Relaxed crystal structures

C6H8O2N2S (P-1), relaxed in r2SCAN+rVV10:
{"group": "P-1", "cell": {"a": 6.632, "b": 7.018, "c": 7.996, "alpha": 90.39, "beta": 91.64, "gamma": 104.3}, "sites": [["C", "2i", 0.0288, 0.2695, 0.4343], ["C", "2i", 0.1509, 0.3645, 0.1657], ["C", "2i", 0.2117, 0.2348, 0.0327], ["C", "2i", 0.2202, 0.8126, 0.8154], ["C", "2i", 0.3211, 0.4251, 0.2976], ["C", "2i", 0.3848, 0.9589, 0.7291], ["H", "2i", 0.0975, 0.2063, 0.9293], ["H", "2i", 0.1201, 0.497, 0.1102], ["H", "2i", 0.2253, 0.0958, 0.0863], ["H", "2i", 0.3187, 0.3945, 0.5597], ["H", "2i", 0.3188, 0.0627, 0.6589], ["H", "2i", 0.3619, 0.3117, 0.9848], ["H", "2i", 0.4622, 0.886, 0.6389], ["H", "2i", 0.4971, 0.0352, 0.8244], ["O", "2i", 0.2411, 0.7625, 0.959], ["O", "2i", 0.5014, 0.5135, 0.276], ["N", "2i", 0.0264, 0.7359, 0.7335], ["N", "2i", 0.2384, 0.3584, 0.4468], ["S", "2i", 0.1125, 0.8019, 0.4007]]}

(S12)(CO2) (R-3m), relaxed in r2SCAN+rVV10:
{"group": "R-3m", "cell": {"a": 10.336, "c": 12.009}, "sites": [["S", "18f", 0.3199, 0, 0], ["S", "18h", 0.1343, 0.8657, 0.0949], ["C", "3b", 0, 0, 0.5], ["O", "6c", 0, 0, 0.4032]]}

(CH4)3(S6) (R3), relaxed in r2SCAN+rVV10:
{"group": "R3", "cell": {"a": 6.813, "c": 20.994}, "sites": [["S", "9b", 0.2144, 0.9067, 0.0219], ["S", "9b", 0.7855, 0.0933, 0.9795], ["C", "3a", 0, 0, 0.1919], ["H", "3a", 0, 0, 0.2438], ["H", "9b", 0.1737, 0.0908, 0.1744], ["C", "3a", 0, 0, 0.8054], ["H", "3a", 0, 0, 0.7536], ["H", "9b", 0.1738, 0.0906, 0.8229], ["C", "3a", 0, 0, 0.5054], ["H", "3a", 0, 0, 0.4535], ["H", "9b", 0.1736, 0.0733, 0.5224]]}

(CH4)3(S6) (P1), no spin, relaxed in r2SCAN+rVV10:
{"group": "P1", "cell": {"a": 8.378, "b": 7.992, "c": 8.216, "alpha": 48.1, "beta": 47.74, "gamma": 48.34}, "sites": [["S", "1a", 0.2363, 0.7142, 0.1152], ["S", "1a", 0.1245, 0.2661, 0.7123], ["S", "1a", 0.7022, 0.112, 0.2073], ["S", "1a", 0.7937, 0.3041, 0.8413], ["S", "1a", 0.9053, 0.7535, 0.2429], ["S", "1a", 0.3309, 0.9072, 0.749], ["C", "1a", 0.2453, 0.1594, 0.184], ["C", "1a", 0.8774, 0.7858, 0.7689], ["C", "1a", 0.5436, 0.4627, 0.491], ["H", "1a", 0.2616, 0.3343, 0.0727], ["H", "1a", 0.8923, 0.8321, 0.6017], ["H", "1a", 0.4506, 0.5597, 0.3842], ["H", "1a", 0.4183, 0.0163, 0.1384], ["H", "1a", 0.1333, 0.1672, 0.1519], ["H", "1a", 0.1695, 0.1187, 0.3726], ["H", "1a", 0.0475, 0.6614, 0.7778], ["H", "1a", 0.8171, 0.9516, 0.7755], ["H", "1a", 0.7526, 0.6985, 0.9206], ["H", "1a", 0.7318, 0.4005, 0.3833], ["H", "1a", 0.4908, 0.5862, 0.5509], ["H", "1a", 0.4991, 0.3057, 0.6467]]}

(C2H6)(S12) (R-3m), relaxed in r2SCAN+rVV10:
{"group": "R-3m", "cell": {"a": 10.719, "c": 11.53}, "sites": [["S", "18f", 0.3081, 0, 0], ["S", "18h", 0.1295, 0.8705, 0.0992], ["C", "6c", 0, 0, 0.4341], ["H", "18h", 0.0548, 0.9452, 0.3994]]}

(CH4)(S8) (P4/n), relaxed in r2SCAN+rVV10:
{"group": "P4/n", "origin": 2, "cell": {"a": 10.663, "c": 4.296}, "sites": [["S", "8g", 0.4655, 0.3029, 0.4171], ["S", "8g", 0.3653, 0.4395, 0.1907], ["C", "2a", 0.25, 0.75, 0], ["H", "8g", 0.3315, 0.7326, 0.1467]]}

(CH4)(S8) (P4/n), relaxed in r2SCAN+D4:
{"group": "P4/n", "origin": 2, "cell": {"a": 10.721, "c": 4.353}, "sites": [["S", "8g", 0.4643, 0.3021, 0.4175], ["S", "8g", 0.365, 0.4382, 0.1945], ["C", "2a", 0.25, 0.75, 0], ["H", "8g", 0.3309, 0.7326, 0.1446]]}

CH4S6 (R3), relaxed in r2SCAN+rVV10:
{"group": "R3", "cell": {"a": 12.509, "c": 4.374}, "sites": [["S", "9b", 0.2727, -0.0728, 0.25], ["S", "9b", 0.6591, -0.0709, 0.7502], ["C", "3a", 0, 0, 0.0507], ["H", "3a", 0, 0, 0.3002], ["H", "9b", 0.0736, -0.015, 0.9676]]}

(CH4)2(S6) (P-3), relaxed in r2SCAN+rVV10:
{"group": "P-3", "cell": {"a": 8.023, "c": 4.184}, "sites": [["S", "6g", 0.2302, -0.0055, 0.1048], ["C", "2d", "1/3", "2/3", 0.5231], ["H", "2d", "1/3", "2/3", 0.7837], ["H", "6g", 0.4356, 0.8104, 0.4362]]}

(CH4)(S8)2 (P-4), relaxed in r2SCAN+rVV10:
{"group": "P-4", "cell": {"a": 10.473, "c": 4.313}, "sites": [["S", "4h", 0.2256, 0.5509, 0.4065], ["S", "4h", 0.9506, 0.7155, 0.421], ["S", "4h", 0.1207, 0.6907, 0.1898], ["S", "4h", 0.8096, 0.6195, 0.1857], ["C", "1a", 0, 0, 0], ["H", "4h", 0.0831, 0.9835, 0.1463]]}

(CH4)(S8) (P2), relaxed in r2SCAN+rVV10:
{"group": "P2", "cell": {"a": 7.877, "b": 4.176, "c": 7.984, "beta": 88.24}, "sites": [["S", "2e", 0.2867, 0.118, 0.0728], ["S", "2e", 0.1458, 0.8862, 0.2555], ["S", "2e", 0.9157, 0.113, 0.2893], ["S", "2e", 0.7373, 0.8829, 0.1515], ["C", "1d", 0.5, 0.4465, 0.5], ["H", "2e", 0.6127, 0.5978, 0.5024], ["H", "2e", 0.4942, 0.2954, 0.6113]]}

(CH4)(S8) (Imm2), relaxed in r2SCAN+rVV10:
{"group": "Imm2", "cell": {"a": 8.653, "b": 8.528, "c": 7.22}, "sites": [["S", "8e", 0.1929, 0.1966, 0.07], ["S", "4c", 0.2781, 0, 0.9415], ["S", "4d", 0, 0.2743, 0.9315], ["C", "2a", 0, 0, 0.5022], ["H", "4c", 0.1025, 0, 0.5894], ["H", "4d", 0, 0.1041, 0.4149]]}
